Relaxed structures from a DFT study of a free-standing (-111) film of 5 cation layers cut from monoclinic (P21/c) HfO2; with 1 × (O added as a peroxide) on each face per 44 Å² cell

They can include metastable forms, forms that only their symmetry keeps from distorting, and reference structures, such as a clean host or a free molecule. Many lattices were held, and may come from another functional. Learned potentials proposed many of the starting structures, and made any amorphous part.

A film (20 Hf and 42 O atoms), relaxed in r2SCAN+rVV10:
62
Lattice="6.6928 0 0 3.2212 6.5086 0 0 0 29.5" pbc="T T F"
O 4.379 6.208 6.978
O 8.46 4.276 7.214
O 5.501 3.446 7.676
O 0.038 0.05 7.889
Hf 3.555 4.37 8.068
O 3.34 2.283 8.162
Hf 5.264 1.575 8.449
O 7.217 6.429 8.473
Hf 2.068 0.756 8.645
Hf 7.139 4.364 8.659
O 7.288 2.2 9.135
O 5.077 5.322 9.403
O 2.349 4.462 9.709
O 5.09 1.87 10.379
O 2.347 1.082 10.73
O 6.853 4.162 10.941
Hf 7.066 2.004 11.269
O 3.386 6.476 11.373
Hf 5.339 5.542 11.502
Hf 8.796 4.914 11.685
O 4.039 4.014 11.878
Hf 3.814 1.99 11.996
O 7.295 6.323 12.258
O 1.865 2.888 12.484
O 5.765 2.091 12.845
O 5.123 6.031 13.507
O 9.027 5.196 13.884
O 3.597 1.779 14.111
Hf 7.052 6.099 14.411
O 6.856 4.071 14.509
Hf 2.101 3.201 14.666
Hf 5.571 2.514 14.834
O 0.815 1.644 14.992
Hf 3.841 6.124 15.089
O 4.074 3.936 15.389
O 5.337 0.519 15.616
O 5.77 6.193 15.993
O 1.907 3.624 16.655
O 5.807 2.827 17.016
O 3.598 5.9 17.242
Hf 3.858 3.725 17.504
O 3.632 1.7 17.623
Hf 5.568 0.8 17.815
Hf 2.333 0.172 17.999
O 7.507 5.747 18.127
Hf 7.299 3.71 18.231
O 0.819 1.552 18.559
O 5.325 4.633 18.77
O 2.582 3.844 19.121
O 5.323 1.253 19.791
O 2.595 0.392 20.097
O 7.077 3.514 20.365
Hf 7.226 1.35 20.841
Hf 5.604 4.958 20.856
O 3.677 5.794 21.027
Hf 2.408 4.139 21.051
O 4.332 3.432 21.338
Hf 4.117 1.345 21.433
O 7.634 5.664 21.611
O 2.171 2.268 21.824
O 5.905 1.439 22.286
O 6.515 6.015 22.522

A film (20 Hf and 42 O atoms), relaxed in r2SCAN+rVV10:
62
Lattice="6.6928 0 0 3.2212 6.5086 0 0 0 29.3" pbc="T T F"
O 4.396 6.215 7.004
O 8.477 4.281 7.239
O 5.518 3.451 7.699
O 0.055 0.056 7.914
Hf 3.572 4.376 8.093
O 3.356 2.289 8.189
Hf 5.28 1.58 8.473
O 7.232 6.435 8.493
Hf 2.085 0.762 8.67
Hf 7.156 4.37 8.684
O 7.304 2.205 9.162
O 5.094 5.327 9.429
O 2.364 4.472 9.734
O 5.107 1.869 10.405
O 2.363 1.084 10.757
O 6.869 4.166 10.967
Hf 7.08 2.007 11.297
O 3.402 6.479 11.407
Hf 5.355 5.545 11.528
Hf 8.813 4.916 11.712
O 4.054 4.015 11.896
Hf 3.832 1.992 12.023
O 7.31 6.324 12.287
O 1.881 2.889 12.513
O 5.78 2.1 12.872
O 5.138 6.018 13.537
O 9.043 5.19 13.913
O 3.613 1.777 14.138
Hf 7.066 6.095 14.438
O 6.872 4.069 14.547
Hf 2.117 3.195 14.695
Hf 5.583 2.514 14.868
O 0.829 1.639 15.017
Hf 3.859 6.115 15.121
O 4.084 3.929 15.434
O 5.353 0.512 15.644
O 5.784 6.198 16.022
O 1.921 3.616 16.686
O 5.813 2.815 17.041
O 3.615 5.885 17.278
Hf 3.854 3.715 17.566
O 3.639 1.696 17.666
Hf 5.588 0.792 17.83
Hf 2.346 0.162 18.031
Hf 7.319 3.694 18.246
O 7.518 5.743 18.15
O 0.84 1.545 18.575
O 5.359 4.609 18.799
O 2.559 3.866 19.188
O 5.341 1.26 19.795
O 2.59 0.382 20.138
O 7.078 3.434 20.392
O 3.586 5.771 20.757
Hf 7.267 1.365 20.916
Hf 5.659 4.914 20.865
Hf 2.264 4.135 21.155
O 4.29 3.446 21.333
Hf 4.147 1.342 21.384
O 7.47 5.583 21.715
O 2.182 2.25 21.906
O 4.248 5.995 22.081
O 5.881 1.438 22.296
